Relaxed structures: I4/m Ti5Se4(110) on Fm-3m Cu(100)

3 cells of Ti5Se4(110) on 11 of Cu(100), with [001] along [001]; the film is strained by +2.4% and −4.2% in the plane and +0.9% along its normal. The learned potential PET-MAD placed the film on the substrate, for up to three pairs of terminations. DFT then relaxed up to 6 Å on each side of the interface, with the rest of the substrate held and the rest of the film rigid, and the same atoms of each slab alone.

The interface (77 Cu, 24 Se and 30 Ti atoms), relaxed in r2SCAN+rVV10:
131
Lattice="2.5239 2.5239 0 -15.1436 12.6197 0 0 0 38.4" pbc="T T F"
Cu -2.524 2.523 7.186
Cu 0 2.523 7.186
Cu 2.524 2.523 7.186
Cu -5.048 5.047 7.186
Cu -2.524 5.047 7.186
Cu -7.572 7.571 7.186
Cu -5.048 7.57 7.186
Cu -10.096 10.095 7.186
Cu -7.572 10.095 7.186
Cu -12.62 12.618 7.186
Cu -10.096 12.618 7.186
Cu -1.263 1.261 8.904
Cu 1.261 1.261 8.904
Cu -3.787 3.784 8.904
Cu -1.263 3.784 8.904
Cu -6.311 6.308 8.904
Cu -3.787 6.308 8.904
Cu -8.834 8.832 8.904
Cu -6.311 8.832 8.904
Cu -11.358 11.356 8.904
Cu -8.834 11.356 8.904
Cu -11.358 13.88 8.904
Cu 0.001 0.001 10.682
Cu -2.523 2.525 10.682
Cu 0.001 2.525 10.682
Cu -5.047 5.049 10.682
Cu -2.523 5.049 10.682
Cu -7.571 7.573 10.682
Cu -5.047 7.573 10.682
Cu -10.095 10.097 10.682
Cu -7.571 10.097 10.682
Cu -12.619 12.62 10.682
Cu -10.095 12.62 10.682
Cu -1.262 1.262 12.435
Cu 1.262 1.262 12.435
Cu -3.786 3.786 12.435
Cu -1.262 3.786 12.435
Cu -6.31 6.31 12.435
Cu -3.786 6.31 12.435
Cu -8.834 8.834 12.435
Cu -6.31 8.834 12.435
Cu -11.358 11.358 12.435
Cu -8.834 11.358 12.435
Cu -11.358 13.882 12.435
Cu -2.529 2.529 14.201
Cu -0.011 2.534 14.205
Cu -5.048 5.047 14.226
Cu -2.527 5.051 14.214
Cu -7.569 7.569 14.205
Cu -5.052 7.575 14.212
Cu -10.083 10.083 14.2
Cu -7.555 10.079 14.211
Cu -15.142 12.618 14.194
Cu -12.619 12.62 14.184
Cu -10.091 12.615 14.187
Cu -8.822 11.346 15.915
Cu -13.879 13.879 15.914
Cu -1.273 1.272 15.98
Cu -3.774 3.773 15.994
Cu -1.257 3.781 16.004
Cu -6.327 6.327 15.99
Cu -3.794 6.316 16.001
Cu -8.797 8.797 16.007
Cu -6.318 8.842 16.037
Cu -11.38 11.38 15.963
Cu -11.329 13.853 15.972
Cu -10.093 10.094 17.547
Cu -12.587 15.111 17.589
Cu -2.509 2.508 17.739
Cu -2.536 5.058 17.74
Cu -5.046 7.569 17.729
Cu -10.084 12.609 17.741
Cu 0.074 2.449 17.791
Cu -5.024 5.021 17.771
Cu -7.609 7.608 17.805
Cu -12.662 12.663 17.78
Cu -7.624 10.147 17.909
Ti -0.51 0.493 19.939
Ti -3.835 6.342 19.869
Ti -9.748 9.73 19.946
Se -6.468 6.449 19.983
Se -0.593 3.1 20.056
Se -9.851 12.357 20.116
Se -7.279 9.785 20.694
Se -13.178 13.161 20.737
Se -3.919 3.901 20.755
Ti -5.671 8.177 21.847
Ti -2.306 2.288 21.866
Ti -11.567 11.55 21.896
Ti -5.456 5.438 22.215
Ti 0.442 2.064 22.255
Ti -8.797 11.304 22.263
Ti -2.727 5.233 22.634
Ti -8.604 8.586 22.599
Ti -11.969 14.476 22.637
Se -6.986 6.968 23.744
Se -1.101 3.607 23.764
Se -10.345 12.851 23.783
Ti -1.122 1.104 24.488
Se -4.446 4.428 24.485
Ti -4.495 7 24.479
Ti -10.362 10.344 24.5
Se -7.787 10.293 24.494
Se -13.689 13.672 24.5
Ti 0.793 1.717 26.893
Se -1.787 1.765 26.856
Ti -5.097 5.082 26.893
Se -5.153 7.654 26.856
Se -11.042 11.019 26.856
Ti -8.462 10.971 26.893
Se -2.588 5.095 27.612
Se -8.477 8.46 27.612
Se -11.842 14.349 27.612
Ti -0.969 3.472 28.714
Ti -6.858 6.837 28.714
Ti -10.223 12.726 28.714
Ti -0.76 0.743 29.082
Ti -4.125 6.632 29.082
Ti -10.015 9.997 29.082
Ti -3.896 3.88 29.535
Ti -7.261 9.769 29.535
Ti -13.151 13.134 29.535
Se -2.296 2.274 30.636
Se -5.661 8.164 30.636
Se -11.55 11.529 30.636
Ti 0.225 2.282 31.086
Ti -5.664 5.647 31.086
Ti -9.03 11.536 31.086
Se -3.121 5.626 31.36
Se -9.01 8.991 31.36
Se -12.375 14.88 31.36

The strained slab of I4/m Ti5Se4(110) alone (24 Se and 30 Ti atoms), relaxed in r2SCAN+rVV10:
54
Lattice="2.5239 2.5239 0 -15.1436 12.6197 0 0 0 25.6" pbc="T T F"
Se -0.533 3.041 7.121
Se -6.423 6.406 7.121
Se -9.788 12.295 7.121
Ti -0.514 0.497 7.367
Ti -3.879 6.386 7.367
Ti -9.768 9.751 7.367
Se -3.89 3.873 7.824
Se -7.255 9.762 7.824
Se -13.144 13.127 7.823
Ti -2.292 2.276 8.94
Ti -5.658 8.165 8.94
Ti -11.547 11.53 8.94
Ti 0.478 2.029 9.387
Ti -5.411 5.394 9.387
Ti -8.777 11.283 9.387
Ti -2.674 5.181 9.746
Ti -8.563 8.546 9.746
Ti -11.929 14.436 9.745
Se -1.067 3.574 10.856
Se -6.956 6.939 10.856
Se -10.321 12.829 10.856
Ti -1.09 1.073 11.595
Se -4.401 4.385 11.619
Ti -4.455 6.962 11.595
Ti -10.345 10.328 11.595
Se -7.766 10.274 11.619
Se -13.655 13.639 11.618
Se -1.763 1.744 13.966
Ti 0.817 1.696 14.004
Ti -5.073 5.062 14.004
Se -5.128 7.633 13.966
Se -11.018 10.998 13.966
Ti -8.438 10.951 14.004
Se -2.564 5.074 14.722
Se -8.453 8.439 14.722
Se -11.818 14.328 14.722
Ti -0.945 3.451 15.824
Ti -6.834 6.816 15.824
Ti -10.199 12.705 15.824
Ti -0.736 0.722 16.192
Ti -4.101 6.611 16.192
Ti -9.991 9.976 16.192
Ti -3.872 3.859 16.645
Ti -7.237 9.748 16.645
Ti -13.126 13.113 16.645
Se -2.272 2.254 17.747
Se -5.637 8.143 17.747
Se -11.526 11.508 17.747
Ti 0.249 2.261 18.197
Ti -5.64 5.627 18.197
Ti -9.005 11.516 18.197
Se -3.097 5.605 18.471
Se -8.986 8.971 18.471
Se -12.351 14.86 18.471
